Relaxed structures: P-4m2 AlInP2(112) [zincblende (110)] on I-42d CuGaS2(101)

2 cells of AlInP2(112) on 3 of CuGaS2(101), with [02-1] along [1-3-1]; the film is strained by +3.7% and −0.8% in the plane and −1.3% along its normal. The learned potential PET-MAD placed the film on the substrate, for up to three pairs of terminations. DFT then relaxed up to 6 Å on each side of the interface, with the rest of the substrate held and the rest of the film rigid, and the same atoms of each slab alone.

The interface (18 Al, 30 Cu, 30 Ga, 18 In, 36 P and 60 S atoms), relaxed in r2SCAN+rVV10:
192
Lattice="7.9583 5.8653 0 -7.9583 5.8653 0 0 0 53.76" pbc="T T F"
S -6.631 5.031 6.731
S -1.326 5.031 6.731
S 3.98 5.031 6.731
S 1.266 2.735 7.718
S -1.387 8.601 7.718
S 3.919 8.601 7.718
Ga -5.686 6.636 7.856
Ga -0.381 6.636 7.856
Ga 4.925 6.636 7.856
Ga -2.661 4.394 8.41
Ga 2.645 4.394 8.41
Ga -0.008 10.259 8.41
S -3.904 6.236 9.139
S 1.401 6.236 9.139
S 6.707 6.236 9.139
Cu 0.099 2.175 9.599
Cu -2.554 8.04 9.599
Cu 2.752 8.04 9.599
S -1.339 3.873 10.241
S 3.967 3.873 10.241
S 1.314 9.738 10.241
Cu -5.339 5.646 10.821
Cu -0.033 5.646 10.821
Cu 5.272 5.646 10.821
S 1.327 1.569 11.433
S -1.326 7.435 11.433
S 3.98 7.435 11.433
Ga -2.653 3.332 12.022
Ga 2.653 3.332 12.022
Ga 0 9.197 12.022
S -3.982 5.098 12.614
S 1.324 5.098 12.614
S 6.629 5.098 12.614
Ga 0 0.999 13.205
Ga -2.653 6.865 13.205
Ga 2.653 6.865 13.205
S -1.326 2.767 13.799
S -3.979 8.632 13.799
S 1.326 8.632 13.799
Cu -5.306 4.532 14.388
Cu 0 4.532 14.388
Cu 5.306 4.532 14.388
S -6.629 6.298 14.98
S -1.324 6.298 14.98
S 3.982 6.298 14.98
Cu -2.653 2.199 15.571
Cu 2.653 2.199 15.571
Cu 0 8.065 15.571
S -3.979 3.964 16.161
S 1.326 3.964 16.161
S -1.326 9.83 16.161
Ga -2.653 5.732 16.754
Ga 2.653 5.732 16.754
Ga 0 11.597 16.754
S -1.329 1.633 17.346
S -3.982 7.498 17.346
S 1.324 7.498 17.346
Ga 0 3.399 17.937
Ga -2.653 9.264 17.937
Ga 2.653 9.264 17.937
S -6.632 5.166 18.531
S -1.326 5.166 18.531
S 3.979 5.166 18.531
Cu -5.306 6.931 19.12
Cu 0 6.932 19.12
Cu 5.306 6.931 19.12
S 1.329 2.832 19.712
S -1.324 8.698 19.712
S 3.982 8.698 19.712
Cu -2.653 4.599 20.303
Cu 2.653 4.599 20.303
Cu 0 10.464 20.303
S -3.979 6.364 20.893
S 1.326 6.364 20.893
S 6.632 6.364 20.893
Ga 0 2.266 21.486
Ga -2.653 8.131 21.486
Ga 2.653 8.131 21.486
S -1.329 4.032 22.078
S 3.977 4.032 22.078
S 1.324 9.898 22.078
Ga -5.306 5.798 22.669
Ga 0 5.798 22.669
Ga 5.306 5.799 22.669
S 1.326 1.701 23.263
S -1.326 7.566 23.263
S 3.979 7.566 23.263
Cu -2.653 3.466 23.852
Cu 2.653 3.466 23.852
Cu 0 9.331 23.852
S -3.958 5.227 24.433
S 1.357 5.249 24.407
S 6.636 5.257 24.431
Cu -2.654 7.002 25.033
Cu 0.025 1.135 25.063
Cu 2.753 6.954 25.134
S -1.384 2.844 25.647
S 1.372 8.723 25.584
S -3.939 8.804 25.569
Ga -0.019 4.625 26.099
Ga -5.25 4.615 26.214
Ga 5.309 4.706 26.209
S -6.528 6.431 26.776
S -1.343 6.364 26.786
S 3.955 6.393 27.045
Ga -0.04 8.181 27.301
Ga 2.707 2.369 27.355
Ga -2.588 2.276 27.548
S 1.308 4.119 27.84
S -1.119 10.115 27.818
S -4.016 4.03 28.072
Cu -2.397 5.603 28.675
Cu -7.57 5.86 28.731
Cu 2.486 5.872 28.81
S -3.72 7.758 28.936
S -1.005 1.911 29.187
S 1.036 7.698 29.237
Cu -2.565 9.547 29.444
Cu 2.046 9.699 29.383
Cu -0.339 4.124 29.613
P -6.43 5.458 30.794
P 1.581 5.058 30.919
P -1.971 5.242 30.914
Al -0.555 0.725 31.127
In -4.2 6.596 31.096
Al -0.109 6.684 31.101
P 5.737 4.966 31.172
In 3.701 6.366 31.279
Al -2.189 3.8 32.845
In 1.7 9.715 32.825
P -0.357 2.293 32.891
P -0.311 8.203 32.903
In 1.8 3.655 32.999
P 3.809 8.243 32.956
P -4.101 8.078 33.133
Al -2.256 9.561 33.098
P -2.295 5.201 34.812
In -0.226 0.805 34.949
P 5.628 5.255 34.897
In -0.205 6.666 34.929
Al 3.734 6.731 34.913
P -6.112 5.197 35.002
P 1.871 5.208 35.024
Al -4.208 6.631 34.991
P -4.296 8.158 36.831
P 3.662 8.158 36.831
In -2.208 3.744 36.914
Al 1.764 3.753 36.921
In -2.208 9.609 36.914
Al 1.764 9.618 36.921
P -0.128 2.281 37.006
P -0.128 8.147 37.006
P -6.275 5.225 38.81
P 1.684 5.225 38.81
Al -0.214 0.82 38.9
In -4.186 6.677 38.893
Al -0.214 6.686 38.9
In 3.772 6.677 38.893
P -2.106 5.214 38.985
P 5.852 5.214 38.985
P -0.295 2.293 40.789
P -0.295 8.158 40.789
In 1.793 3.744 40.872
Al -2.193 3.753 40.879
Al -2.193 9.618 40.879
In 1.793 9.609 40.872
P -4.085 8.147 40.964
P 3.873 8.147 40.964
In -0.21 0.79 42.821
P -2.285 5.176 42.797
P 5.673 5.176 42.797
Al -4.171 6.665 42.827
In -0.21 6.655 42.821
Al 3.787 6.665 42.827
P -6.077 5.199 42.957
P 1.881 5.199 42.957
P -4.269 8.157 44.721
P 3.689 8.157 44.721
P -0.103 2.269 44.919
In -2.179 3.735 44.939
Al 1.784 3.733 44.886
P -0.103 8.134 44.919
In -2.179 9.6 44.939
Al 1.784 9.598 44.886
Al -0.16 0.391 46.332
Al -0.16 6.256 46.332
In -4.211 6.284 46.377
In 3.747 6.284 46.377
P -6.27 4.98 46.901
P 1.689 4.98 46.901
P -2.084 5.184 47.058
P 5.874 5.184 47.058

The strained slab of P-4m2 AlInP2(112) [zincblende (110)] alone (18 Al, 18 In and 36 P atoms), relaxed in r2SCAN+rVV10:
72
Lattice="7.9583 5.8653 0 -7.9583 5.8653 0 0 0 30.24" pbc="T T F"
P -6.31 5.191 6.947
P 1.648 5.191 6.947
P -2.109 4.978 7.111
P 5.849 4.978 7.111
In -4.174 6.288 7.621
In 3.784 6.288 7.621
Al -0.266 0.398 7.697
Al -0.266 6.263 7.696
P -0.324 2.286 9.096
Al -2.219 3.748 9.131
In 1.76 3.75 9.063
P -0.325 8.151 9.096
Al -2.219 9.614 9.131
In 1.76 9.616 9.063
P -4.116 8.162 9.292
P 3.842 8.162 9.292
P -2.305 5.207 11.065
P 5.653 5.207 11.065
In -0.207 0.793 11.184
P -6.095 5.176 11.221
P 1.863 5.176 11.221
Al -4.212 6.672 11.189
In -0.207 6.658 11.184
Al 3.746 6.672 11.189
In -2.204 3.742 13.139
Al 1.768 3.751 13.146
P -4.292 8.156 13.056
P 3.666 8.156 13.056
In -2.204 9.608 13.139
Al 1.768 9.617 13.146
P -0.124 2.28 13.231
P -0.124 8.145 13.231
P -6.271 5.224 15.035
P 1.687 5.224 15.035
Al -0.21 0.819 15.125
In -4.183 6.675 15.118
Al -0.21 6.684 15.125
In 3.776 6.675 15.118
P -2.103 5.212 15.21
P 5.856 5.212 15.21
P -0.291 2.291 17.014
P -0.291 8.156 17.014
In 1.797 3.742 17.097
Al -2.189 3.751 17.104
Al -2.189 9.617 17.104
In 1.797 9.608 17.097
P -4.081 8.145 17.189
P 3.877 8.145 17.189
In -0.206 0.788 19.046
P -2.281 5.175 19.021
P 5.677 5.175 19.021
In -0.206 6.653 19.046
Al -4.167 6.663 19.052
Al 3.791 6.663 19.052
P -6.073 5.197 19.182
P 1.885 5.197 19.182
P -4.265 8.155 20.946
P 3.693 8.155 20.946
P -0.099 2.267 21.144
Al 1.788 3.731 21.111
P -0.099 8.133 21.144
Al 1.788 9.596 21.111
In -2.175 3.733 21.164
In -2.176 9.599 21.164
Al -0.156 0.389 22.557
In -4.207 6.282 22.602
Al -0.156 6.254 22.557
In 3.751 6.282 22.602
P -6.266 4.978 23.125
P 1.692 4.978 23.125
P -2.08 5.182 23.283
P 5.878 5.182 23.283

The interface (18 Al, 30 Cu, 30 Ga, 18 In, 36 P and 60 S atoms), relaxed in r2SCAN+rVV10:
192
Lattice="7.9583 5.8653 0 -7.9583 5.8653 0 0 0 53.76" pbc="T T F"
S -1.647 1.563 6.718
S -4.299 7.428 6.718
S 1.006 7.428 6.718
Cu -0.073 0.267 7.272
Cu -2.726 6.132 7.272
Cu 2.58 6.132 7.272
Cu -0.305 2.854 7.924
Cu -2.958 8.719 7.924
Cu 2.348 8.719 7.924
S -6.537 4.95 8.224
S -1.231 4.95 8.224
S 4.074 4.95 8.224
Ga -5.22 6.821 8.675
Ga 0.085 6.821 8.675
Ga 5.391 6.821 8.675
S 1.361 2.685 9.381
S -1.292 8.55 9.381
S 4.013 8.55 9.381
Ga -2.66 4.486 9.97
Ga 2.645 4.486 9.97
Ga -0.008 10.351 9.97
S -3.987 6.245 10.555
S 1.318 6.245 10.555
S 6.624 6.245 10.555
Cu 0.001 2.138 11.132
Cu -2.652 8.004 11.132
Cu 2.654 8.004 11.132
S -1.324 3.899 11.731
S 3.982 3.899 11.731
S 1.329 9.764 11.731
Cu -5.306 5.665 12.323
Cu 0 5.665 12.323
Cu 5.306 5.665 12.323
S 1.326 1.565 12.912
S -1.326 7.43 12.912
S 3.979 7.43 12.912
Ga -2.653 3.332 13.505
Ga 2.653 3.332 13.505
Ga 0 9.197 13.505
S -3.982 5.098 14.097
S 1.324 5.098 14.097
S 6.629 5.098 14.097
Ga 0 0.999 14.688
Ga -2.653 6.865 14.688
Ga 2.653 6.865 14.688
S -1.326 2.767 15.282
S -3.979 8.632 15.282
S 1.326 8.632 15.282
Cu -5.306 4.532 15.871
Cu 0 4.532 15.871
Cu 5.306 4.532 15.871
S -6.629 6.298 16.463
S -1.324 6.298 16.463
S 3.982 6.298 16.463
Cu -2.653 2.199 17.055
Cu 2.653 2.199 17.055
Cu 0 8.065 17.055
S -3.979 3.964 17.644
S 1.326 3.964 17.644
S -1.326 9.83 17.644
Ga -2.653 5.732 18.237
Ga 2.653 5.732 18.237
Ga 0 11.597 18.237
S -1.329 1.633 18.829
S -3.982 7.498 18.829
S 1.324 7.498 18.829
Ga 0 3.399 19.42
Ga -2.653 9.264 19.42
Ga 2.653 9.264 19.42
S -6.632 5.166 20.014
S -1.326 5.166 20.014
S 3.979 5.166 20.014
Cu -5.306 6.931 20.603
Cu 0 6.932 20.603
Cu 5.306 6.931 20.603
S 1.329 2.832 21.195
S -1.324 8.698 21.195
S 3.982 8.698 21.195
Cu -2.653 4.599 21.786
Cu 2.653 4.599 21.786
Cu 0 10.464 21.786
S -3.979 6.364 22.376
S 1.326 6.364 22.376
S 6.632 6.364 22.376
Ga 0 2.266 22.969
Ga -2.653 8.131 22.969
Ga 2.653 8.131 22.969
S -1.329 4.032 23.561
S 3.977 4.032 23.561
S 1.324 9.898 23.561
Ga -5.319 5.795 24.131
Ga -0.004 5.811 24.141
Ga 5.311 5.799 24.154
S -1.32 7.595 24.723
S 1.342 1.697 24.759
S 3.974 7.561 24.767
Cu -2.654 3.461 25.332
Cu 2.658 3.471 25.34
Cu 0.128 9.255 25.43
S -4.036 5.194 25.907
S 6.708 5.189 25.86
S 1.386 5.292 25.877
Cu -2.839 7.072 26.333
Cu 0.056 1.068 26.553
Cu 2.683 7.05 26.617
S -1.199 2.92 27.005
S 3.939 2.976 27.174
S 1.285 8.705 27.336
Ga 5.399 4.728 27.647
Ga -0.048 4.82 27.566
Ga -5.265 4.598 27.744
S -1.497 6.452 28.021
S 4.175 6.499 28.286
S -6.584 6.419 28.383
Ga -2.326 2.353 28.878
Ga 2.649 2.522 29.006
Ga -0.322 8.13 29.022
S -3.792 4.085 29.415
S 1.193 4.292 29.405
S -1.325 10.122 29.465
Al -7.073 6.179 30.746
P -1.131 1.613 30.817
In -2.962 5.931 30.966
P 2.692 7.465 31.036
P -0.712 7.079 31.111
P -5.011 7.461 31.109
In 4.747 6.057 31.193
Al 1.2 5.739 31.278
P 1.037 10.436 32.632
In -0.94 8.859 32.91
Al 2.884 8.855 32.89
In -1.112 3.008 32.956
Al 3.025 2.943 33.075
P 1.082 4.266 33.068
P 4.893 4.397 33.084
P -3.163 4.469 33.056
P 3.037 7.411 34.835
In -7.023 5.887 34.859
P -4.902 7.304 34.898
P -1.133 1.503 35.013
Al -2.985 5.902 34.952
In 0.974 5.942 34.971
Al 4.93 5.92 34.955
P -1.103 7.403 35.016
P -2.923 4.432 36.831
P 5.035 4.432 36.831
Al -1.026 2.972 36.92
In 2.947 2.981 36.914
Al -1.026 8.838 36.92
In 2.947 8.847 36.914
P 0.867 4.444 37.005
P 0.867 10.309 37.005
P -0.945 1.5 38.81
P -0.945 7.365 38.81
Al -7.005 5.905 38.9
In -3.033 5.914 38.893
Al 0.953 5.905 38.9
In 4.925 5.914 38.893
P -5.113 7.377 38.984
P 2.845 7.377 38.984
P 1.034 4.432 40.789
P 1.034 10.298 40.789
In -1.055 2.981 40.872
Al 2.931 2.972 40.878
In -1.055 8.847 40.872
Al 2.931 8.838 40.878
P -3.135 4.444 40.963
P 4.824 4.444 40.963
In -7.01 5.936 42.821
Al -3.048 5.926 42.827
In 0.949 5.936 42.821
Al 4.91 5.926 42.827
P -4.934 7.414 42.796
P 3.024 7.414 42.796
P -1.143 1.527 42.957
P -1.143 7.392 42.957
P -2.95 4.434 44.721
P 5.008 4.434 44.721
Al -1.046 2.993 44.885
In 2.918 2.99 44.939
P 0.842 4.456 44.919
Al -1.046 8.858 44.885
In 2.918 8.855 44.939
P 0.842 10.322 44.919
Al -7.06 6.335 46.331
Al 0.898 6.335 46.331
In -3.009 6.307 46.376
In 4.95 6.306 46.376
P -0.95 1.745 46.9
P -0.95 7.611 46.9
P -5.135 7.407 47.057
P 2.823 7.407 47.057
